Computed properties of Zr2Cu3AgSn4 (C222)

This crystal was modelled from ZrCu2Si2 (I4/mmm; itself a constructed crystal) by replacing 25% of the Cu by Ag in an ordered pattern, then replacing Si by Sn.

Structure relaxed by r2SCAN in the program VASP. Also run on that structure: the hybrid HSE06 (VASP). Relaxed separately: PBEsol (VASP).

Computing times, on virtual CPUs of a shared Intel Xeon server
Method | k-points | One run
r2SCAN (VASP) | 7×6×7 | not given
r2SCAN (GPAW) | 7×6×7 | 5.3 min on 8 CPUs
PBEsol (VASP) | 7×6×7 | not given
HLE17 (VASP) | 7×6×7 | not given
revTPSS (VASP) | 7×6×7 | not given
HSE06 (VASP) | 6×6×6 | not given
HSE12s (VASP) | 6×6×6 | not given
One run is the wall time to compute the 10-atom cell from scratch, at fixed geometry with those k-points, plus any analysis of its bands, orbitals and charges, which differs between methods. HSE06 (VASP) takes its exact exchange from every second k-point along each axis.

A machine-learned potential finds that this structure, once disturbed, distorts and gains at least 124 meV per atom. HSE06 tends to make a metal's bands too wide and its moments too large, so a GGA is often nearer to measurement. The density of states is a broadened average over interpolated bands, and can be 20% or more from the value at the Fermi level itself.

Method | Formation energy (eV/atom) | Volume per atom (Å³) | Density of states at E_F (states/eV per atom)
r2SCAN | −0.012 | 19.65 | 0.41
HSE06 | n/a | n/a | 0.29
PBEsol | −0.063 | 19.15 | 0.43

It has no band gap in r2SCAN. It has none in HSE06 or HSE12s either.

At 0 K, the machine-learned potential PET-OMAD-S finds it unstable, with imaginary vibration at the zone centre (down to 29i cm⁻¹).

The crystal is orthorhombic (C222). Its primitive cell in JSON:
{"lattice_angstrom": [[3.97, 3.97, 0.0], [3.9658, -3.9658, 0.0], [-1.985, -1.985, -6.2405]], "species": ["Sn", "Sn", "Sn", "Sn", "Ag", "Cu", "Cu", "Cu", "Zr", "Zr"], "fractional": [[0.1211, 0.4891, 0.2222], [0.6012, 0.0109, 0.2222], [0.3988, 0.0109, 0.7778], [0.8789, 0.4891, 0.7778], [0.0, 0.75, 0.5], [0.5, 0.25, 0.5], [0.5, 0.75, 0.5], [0.0, 0.25, 0.5], [0.0, 0.9923, 0.0], [0.5, 0.5077, 0.0]]}